Relaxed structures from a DFT study of CF4 adsorbed on bare TiN(100)

They can include metastable forms and reference structures, such as a clean host or a free molecule. Learned potentials proposed many of the starting structures, and made any amorphous part.

A slab (CF4N52Ti52), relaxed in r2SCAN+rVV10 with the first 52 atoms held:
109
Lattice="10.77 0 0 0 10.77 0 0 0 23" pbc="T T F"
N 0 0 5
Ti 2.071 0.414 5
N 4.142 0.828 5
Ti 6.213 1.243 5
N 8.285 1.657 5
Ti 10.356 2.071 5
N 1.657 2.485 5
Ti 3.728 2.9 5
N 5.799 3.314 5
Ti 7.87 3.728 5
N 9.941 4.142 5
Ti 1.243 4.557 5
N 3.314 4.971 5
Ti 5.385 5.385 5
N 7.456 5.799 5
Ti 9.527 6.213 5
N 0.828 6.628 5
Ti 2.9 7.042 5
N 4.971 7.456 5
Ti 7.042 7.87 5
N 9.113 8.285 5
Ti 0.414 8.699 5
N 2.485 9.113 5
Ti 4.557 9.527 5
N 6.628 9.941 5
Ti 8.699 10.356 5
Ti 0 0 7.112
N 2.071 0.414 7.112
Ti 4.142 0.828 7.112
N 6.213 1.243 7.112
Ti 8.285 1.657 7.112
N 10.356 2.071 7.112
Ti 1.657 2.485 7.112
N 3.728 2.9 7.112
Ti 5.799 3.314 7.112
N 7.87 3.728 7.112
Ti 9.941 4.142 7.112
N 1.243 4.557 7.112
Ti 3.314 4.971 7.112
N 5.385 5.385 7.112
Ti 7.456 5.799 7.112
N 9.527 6.213 7.112
Ti 0.828 6.628 7.112
N 2.9 7.042 7.112
Ti 4.971 7.456 7.112
N 7.042 7.87 7.112
Ti 9.113 8.285 7.112
N 0.414 8.699 7.112
Ti 2.485 9.113 7.112
N 4.557 9.527 7.112
Ti 6.628 9.941 7.112
N 8.699 10.356 7.112
N 0 -0.001 9.24
Ti 2.071 0.414 9.22
N 4.142 0.829 9.239
Ti 6.213 1.243 9.221
N 8.284 1.657 9.239
Ti 10.355 2.071 9.221
N 1.657 2.486 9.239
Ti 3.728 2.902 9.224
N 5.799 3.314 9.24
Ti 7.869 3.728 9.221
N 9.941 4.142 9.239
Ti 1.245 4.559 9.225
N 3.314 4.971 9.236
Ti 5.382 5.385 9.224
N 7.456 5.799 9.24
Ti 9.53 6.214 9.224
N 0.828 6.628 9.236
Ti 2.898 7.039 9.224
N 4.971 7.456 9.239
Ti 7.043 7.87 9.221
N 9.114 8.284 9.24
Ti 0.415 8.696 9.224
N 2.486 9.113 9.239
Ti 4.557 9.527 9.221
N 6.628 9.941 9.239
Ti 8.699 10.355 9.222
Ti 0 -0.001 11.231
Ti 4.142 0.829 11.23
Ti 8.285 1.657 11.23
Ti 1.656 2.482 11.228
Ti 5.8 3.314 11.231
Ti 9.939 4.141 11.228
Ti 3.314 4.971 11.234
Ti 7.456 5.799 11.231
Ti 0.828 6.628 11.234
Ti 4.972 7.457 11.229
Ti 9.113 8.284 11.231
Ti 2.486 9.115 11.229
Ti 6.627 9.942 11.23
N 2.071 0.414 11.384
N 6.213 1.242 11.383
N 10.355 2.071 11.384
N 3.727 2.898 11.385
N 7.87 3.727 11.384
N 1.242 4.555 11.375
N 5.386 5.386 11.386
N 9.526 6.212 11.385
N 2.901 7.044 11.374
N 7.042 7.871 11.383
N 0.414 8.7 11.385
N 4.557 9.528 11.384
N 8.699 10.356 11.383
F 2.961 5.145 13.961
F 1.145 6.347 13.977
F 1.071 4.255 14.537
C 1.798 5.353 14.576
F 2.033 5.691 15.83

A slab (CF4N52Ti52), relaxed in r2SCAN+rVV10 with the first 52 atoms held:
109
Lattice="10.77 0 0 0 10.77 0 0 0 23" pbc="T T F"
N 0 0 5
Ti 2.071 0.414 5
N 4.142 0.828 5
Ti 6.213 1.243 5
N 8.285 1.657 5
Ti 10.356 2.071 5
N 1.657 2.485 5
Ti 3.728 2.9 5
N 5.799 3.314 5
Ti 7.87 3.728 5
N 9.941 4.142 5
Ti 1.243 4.557 5
N 3.314 4.971 5
Ti 5.385 5.385 5
N 7.456 5.799 5
Ti 9.527 6.213 5
N 0.828 6.628 5
Ti 2.9 7.042 5
N 4.971 7.456 5
Ti 7.042 7.87 5
N 9.113 8.285 5
Ti 0.414 8.699 5
N 2.485 9.113 5
Ti 4.557 9.527 5
N 6.628 9.941 5
Ti 8.699 10.356 5
Ti 0 0 7.112
N 2.071 0.414 7.112
Ti 4.142 0.828 7.112
N 6.213 1.243 7.112
Ti 8.285 1.657 7.112
N 10.356 2.071 7.112
Ti 1.657 2.485 7.112
N 3.728 2.9 7.112
Ti 5.799 3.314 7.112
N 7.87 3.728 7.112
Ti 9.941 4.142 7.112
N 1.243 4.557 7.112
Ti 3.314 4.971 7.112
N 5.385 5.385 7.112
Ti 7.456 5.799 7.112
N 9.527 6.213 7.112
Ti 0.828 6.628 7.112
N 2.9 7.042 7.112
Ti 4.971 7.456 7.112
N 7.042 7.87 7.112
Ti 9.113 8.285 7.112
N 0.414 8.699 7.112
Ti 2.485 9.113 7.112
N 4.557 9.527 7.112
Ti 6.628 9.941 7.112
N 8.699 10.356 7.112
N 0 0 9.235
Ti 2.068 0.413 9.225
N 4.142 0.828 9.24
Ti 6.215 1.243 9.223
N 8.285 1.657 9.237
Ti 10.355 2.068 9.224
N 1.657 2.485 9.239
Ti 3.729 2.899 9.221
N 5.8 3.313 9.239
Ti 7.871 3.727 9.223
N 9.942 4.141 9.24
Ti 1.243 4.556 9.221
N 3.314 4.971 9.239
Ti 5.385 5.385 9.222
N 7.456 5.799 9.239
Ti 9.527 6.214 9.22
N 0.828 6.628 9.24
Ti 2.899 7.042 9.222
N 4.971 7.456 9.239
Ti 7.042 7.87 9.221
N 9.113 8.285 9.238
Ti 0.414 8.702 9.225
N 2.485 9.113 9.239
Ti 4.556 9.527 9.221
N 6.628 9.942 9.239
Ti 8.702 10.357 9.225
Ti 0.001 0 11.236
Ti 4.142 0.828 11.231
Ti 8.284 1.657 11.232
Ti 1.658 2.486 11.229
Ti 5.799 3.313 11.231
Ti 9.942 4.144 11.229
Ti 3.314 4.971 11.23
Ti 7.456 5.798 11.23
Ti 0.828 6.627 11.23
Ti 4.971 7.456 11.23
Ti 9.112 8.282 11.228
Ti 2.486 9.113 11.23
Ti 6.625 9.941 11.228
N 2.072 0.415 11.385
N 6.213 1.242 11.385
N 10.356 2.073 11.377
N 3.728 2.9 11.383
N 7.87 3.728 11.385
N 1.243 4.557 11.384
N 5.385 5.385 11.383
N 9.527 6.213 11.384
N 2.9 7.042 11.383
N 7.042 7.87 11.384
N 0.414 8.697 11.383
N 4.556 9.527 11.383
N 8.698 10.355 11.375
F 10.581 0.092 13.885
F 8.713 1.183 14.119
F 8.782 9.822 14.504
C 9.45 0.185 14.59
F 9.758 0.428 15.85

A slab (CF4N52Ti52), relaxed in r2SCAN+rVV10 with the first 52 atoms held:
109
Lattice="10.77 0 0 0 10.77 0 0 0 23" pbc="T T F"
N 0 0 5
Ti 2.071 0.414 5
N 4.142 0.828 5
Ti 6.213 1.243 5
N 8.285 1.657 5
Ti 10.356 2.071 5
N 1.657 2.485 5
Ti 3.728 2.9 5
N 5.799 3.314 5
Ti 7.87 3.728 5
N 9.941 4.142 5
Ti 1.243 4.557 5
N 3.314 4.971 5
Ti 5.385 5.385 5
N 7.456 5.799 5
Ti 9.527 6.213 5
N 0.828 6.628 5
Ti 2.9 7.042 5
N 4.971 7.456 5
Ti 7.042 7.87 5
N 9.113 8.285 5
Ti 0.414 8.699 5
N 2.485 9.113 5
Ti 4.557 9.527 5
N 6.628 9.941 5
Ti 8.699 10.356 5
Ti 0 0 7.112
N 2.071 0.414 7.112
Ti 4.142 0.828 7.112
N 6.213 1.243 7.112
Ti 8.285 1.657 7.112
N 10.356 2.071 7.112
Ti 1.657 2.485 7.112
N 3.728 2.9 7.112
Ti 5.799 3.314 7.112
N 7.87 3.728 7.112
Ti 9.941 4.142 7.112
N 1.243 4.557 7.112
Ti 3.314 4.971 7.112
N 5.385 5.385 7.112
Ti 7.456 5.799 7.112
N 9.527 6.213 7.112
Ti 0.828 6.628 7.112
N 2.9 7.042 7.112
Ti 4.971 7.456 7.112
N 7.042 7.87 7.112
Ti 9.113 8.285 7.112
N 0.414 8.699 7.112
Ti 2.485 9.113 7.112
N 4.557 9.527 7.112
Ti 6.628 9.941 7.112
N 8.699 10.356 7.112
N 0 0 9.239
Ti 2.071 0.414 9.221
N 4.142 0.828 9.239
Ti 6.214 1.243 9.221
N 8.285 1.656 9.24
Ti 10.356 2.071 9.22
N 1.657 2.486 9.239
Ti 3.728 2.9 9.221
N 5.799 3.314 9.239
Ti 7.87 3.729 9.221
N 9.941 4.143 9.239
Ti 1.242 4.559 9.224
N 3.313 4.971 9.24
Ti 5.384 5.385 9.221
N 7.456 5.799 9.239
Ti 9.529 6.216 9.224
N 0.828 6.627 9.236
Ti 2.897 7.042 9.223
N 4.971 7.456 9.24
Ti 7.045 7.871 9.224
N 9.113 8.285 9.235
Ti 0.412 8.696 9.225
N 2.485 9.113 9.239
Ti 4.558 9.527 9.221
N 6.628 9.941 9.24
Ti 8.699 10.353 9.224
Ti 0 0.003 11.228
Ti 4.142 0.829 11.23
Ti 8.285 1.657 11.23
Ti 1.657 2.486 11.23
Ti 5.8 3.314 11.23
Ti 9.941 4.141 11.229
Ti 3.314 4.971 11.231
Ti 7.455 5.798 11.229
Ti 0.828 6.627 11.233
Ti 4.971 7.456 11.231
Ti 9.113 8.284 11.235
Ti 2.488 9.114 11.228
Ti 6.627 9.941 11.231
N 2.071 0.414 11.384
N 6.213 1.243 11.383
N 10.356 2.071 11.384
N 3.728 2.9 11.383
N 7.87 3.728 11.384
N 1.243 4.556 11.385
N 5.385 5.385 11.383
N 9.526 6.211 11.375
N 2.9 7.043 11.385
N 7.041 7.87 11.386
N 0.415 8.7 11.374
N 4.557 9.528 11.383
N 8.7 10.357 11.385
F 9.438 8.124 13.946
F 0.495 6.94 13.998
F 0.544 9.04 14.53
C 10.597 7.935 14.576
F 10.35 7.614 15.832

A slab (CF4N52Ti52), relaxed in rev-vdW-DF2 with the first 52 atoms held:
109
Lattice="10.7851 0 0 0 10.7851 0 0 0 23.0322" pbc="T T F"
N 0 0 5.007
Ti 2.074 0.415 5.007
N 4.148 0.829 5.007
Ti 6.222 1.245 5.007
N 8.297 1.659 5.007
Ti 10.37 2.074 5.007
N 1.659 2.489 5.007
Ti 3.733 2.904 5.007
N 5.807 3.319 5.007
Ti 7.881 3.733 5.007
N 9.955 4.148 5.007
Ti 1.245 4.563 5.007
N 3.319 4.978 5.007
Ti 5.393 5.393 5.007
N 7.466 5.807 5.007
Ti 9.54 6.222 5.007
N 0.829 6.637 5.007
Ti 2.904 7.052 5.007
N 4.978 7.466 5.007
Ti 7.052 7.881 5.007
N 9.126 8.297 5.007
Ti 0.415 8.711 5.007
N 2.489 9.126 5.007
Ti 4.563 9.54 5.007
N 6.637 9.955 5.007
Ti 8.711 10.37 5.007
Ti 0 0 7.122
N 2.074 0.415 7.122
Ti 4.148 0.829 7.122
N 6.222 1.245 7.122
Ti 8.297 1.659 7.122
N 10.37 2.074 7.122
Ti 1.659 2.489 7.122
N 3.733 2.904 7.122
Ti 5.807 3.319 7.122
N 7.881 3.733 7.122
Ti 9.955 4.148 7.122
N 1.245 4.563 7.122
Ti 3.319 4.978 7.122
N 5.393 5.393 7.122
Ti 7.466 5.807 7.122
N 9.54 6.222 7.122
Ti 0.829 6.637 7.122
N 2.904 7.052 7.122
Ti 4.978 7.466 7.122
N 7.052 7.881 7.122
Ti 9.126 8.297 7.122
N 0.415 8.711 7.122
Ti 2.489 9.126 7.122
N 4.563 9.54 7.122
Ti 6.637 9.955 7.122
N 8.711 10.37 7.122
Ti 2.074 0.415 9.23
Ti 6.222 1.244 9.23
Ti 10.37 2.074 9.23
Ti 3.733 2.905 9.232
Ti 7.881 3.733 9.23
Ti 1.246 4.565 9.233
N 3.319 4.978 9.249
Ti 5.391 5.392 9.232
Ti 9.542 6.222 9.232
N 0.83 6.637 9.249
Ti 2.902 7.05 9.232
Ti 7.053 7.881 9.23
Ti 0.415 8.71 9.232
Ti 4.563 9.54 9.23
Ti 8.711 10.37 9.23
N 0 0 9.253
N 4.148 0.83 9.253
N 8.296 1.659 9.253
N 1.659 2.489 9.252
N 5.807 3.319 9.253
N 9.955 4.148 9.252
N 7.467 5.807 9.254
N 4.978 7.466 9.253
N 9.126 8.296 9.253
N 2.489 9.126 9.253
N 6.637 9.955 9.253
Ti 0 0 11.245
Ti 4.148 0.83 11.245
Ti 8.296 1.659 11.245
Ti 1.659 2.487 11.243
Ti 5.808 3.318 11.245
Ti 9.954 4.147 11.243
Ti 3.319 4.978 11.245
Ti 7.466 5.807 11.245
Ti 0.829 6.638 11.245
Ti 4.979 7.467 11.244
Ti 9.125 8.296 11.245
Ti 2.489 9.127 11.244
Ti 6.637 9.956 11.245
N 2.074 0.415 11.397
N 6.222 1.244 11.397
N 10.37 2.074 11.398
N 3.733 2.903 11.398
N 7.881 3.733 11.397
N 1.244 4.562 11.393
N 5.393 5.393 11.398
N 9.54 6.221 11.398
N 2.904 7.053 11.392
N 7.052 7.882 11.397
N 0.415 8.711 11.398
N 4.563 9.541 11.397
N 8.711 10.37 11.397
F 2.942 5.143 14.172
F 1.121 6.362 14.165
F 1.02 4.244 14.691
C 1.759 5.349 14.769
F 1.964 5.664 16.047

A slab (CF4N52Ti52), relaxed in vdW-DF2 with the first 52 atoms held:
109
Lattice="11.0371 0 0 0 11.0371 0 0 0 23.5704" pbc="T T F"
N 0 0 5.124
Ti 2.122 0.424 5.124
N 4.245 0.849 5.124
Ti 6.367 1.274 5.124
N 8.491 1.698 5.124
Ti 10.613 2.122 5.124
N 1.698 2.547 5.124
Ti 3.821 2.972 5.124
N 5.943 3.396 5.124
Ti 8.065 3.821 5.124
N 10.188 4.245 5.124
Ti 1.274 4.67 5.124
N 3.396 5.094 5.124
Ti 5.519 5.519 5.124
N 7.641 5.943 5.124
Ti 9.763 6.367 5.124
N 0.849 6.792 5.124
Ti 2.972 7.217 5.124
N 5.094 7.641 5.124
Ti 7.217 8.065 5.124
N 9.339 8.491 5.124
Ti 0.424 8.915 5.124
N 2.547 9.339 5.124
Ti 4.67 9.763 5.124
N 6.792 10.188 5.124
Ti 8.915 10.613 5.124
Ti 0 0 7.288
N 2.122 0.424 7.288
Ti 4.245 0.849 7.288
N 6.367 1.274 7.288
Ti 8.491 1.698 7.288
N 10.613 2.122 7.288
Ti 1.698 2.547 7.288
N 3.821 2.972 7.288
Ti 5.943 3.396 7.288
N 8.065 3.821 7.288
Ti 10.188 4.245 7.288
N 1.274 4.67 7.288
Ti 3.396 5.094 7.288
N 5.519 5.519 7.288
Ti 7.641 5.943 7.288
N 9.763 6.367 7.288
Ti 0.849 6.792 7.288
N 2.972 7.217 7.288
Ti 5.094 7.641 7.288
N 7.217 8.065 7.288
Ti 9.339 8.491 7.288
N 0.424 8.915 7.288
Ti 2.547 9.339 7.288
N 4.67 9.763 7.288
Ti 6.792 10.188 7.288
N 8.915 10.613 7.288
Ti 2.123 0.424 9.448
Ti 6.367 1.273 9.449
Ti 10.612 2.123 9.449
Ti 8.065 3.821 9.449
Ti 7.217 8.065 9.448
Ti 4.67 9.763 9.449
Ti 8.915 10.613 9.449
N 0 0 9.481
N 4.245 0.849 9.48
N 8.49 1.698 9.48
N 1.698 2.547 9.479
Ti 3.82 2.973 9.451
N 5.943 3.396 9.48
N 10.188 4.245 9.48
Ti 1.275 4.671 9.453
N 3.396 5.094 9.476
Ti 5.517 5.518 9.451
N 7.641 5.943 9.481
Ti 9.765 6.368 9.45
N 0.849 6.793 9.476
Ti 2.97 7.215 9.452
N 5.094 7.641 9.48
N 9.339 8.49 9.48
Ti 0.425 8.913 9.451
N 2.547 9.339 9.48
N 6.792 10.188 9.48
Ti 0 -0.001 11.516
Ti 4.245 0.849 11.516
Ti 8.49 1.697 11.516
Ti 1.697 2.544 11.514
Ti 5.944 3.396 11.516
Ti 10.186 4.244 11.514
Ti 3.398 5.094 11.515
Ti 7.641 5.943 11.517
Ti 0.848 6.794 11.515
Ti 5.095 7.642 11.515
Ti 9.338 8.49 11.516
Ti 2.547 9.341 11.515
Ti 6.792 10.188 11.516
N 2.972 7.217 11.648
N 2.122 0.424 11.653
N 6.368 1.273 11.653
N 10.612 2.122 11.653
N 3.82 2.971 11.653
N 8.066 3.82 11.653
N 1.273 4.67 11.65
N 5.519 5.519 11.654
N 9.763 6.367 11.654
N 7.216 8.066 11.653
N 0.424 8.915 11.654
N 4.67 9.764 11.653
N 8.914 10.613 11.653
F 3.007 5.257 14.528
F 1.159 6.48 14.539
F 1.068 4.331 15.042
C 1.809 5.451 15.136
F 2.017 5.752 16.433
